Relaxed crystal structures

InGa7Sb8 (F-43m), relaxed in r2SCAN:
{"group": "F-43m", "cell": {"a": 12.374}, "sites": [["In", "4a", 0, 0, 0], ["Ga", "4b", 0.5, 0.5, 0.5], ["Ga", "24g", 0.0001, 0.25, 0.25], ["Sb", "16e", 0.375, 0.375, 0.375], ["Sb", "16e", 0.8708, 0.8708, 0.8708]]}
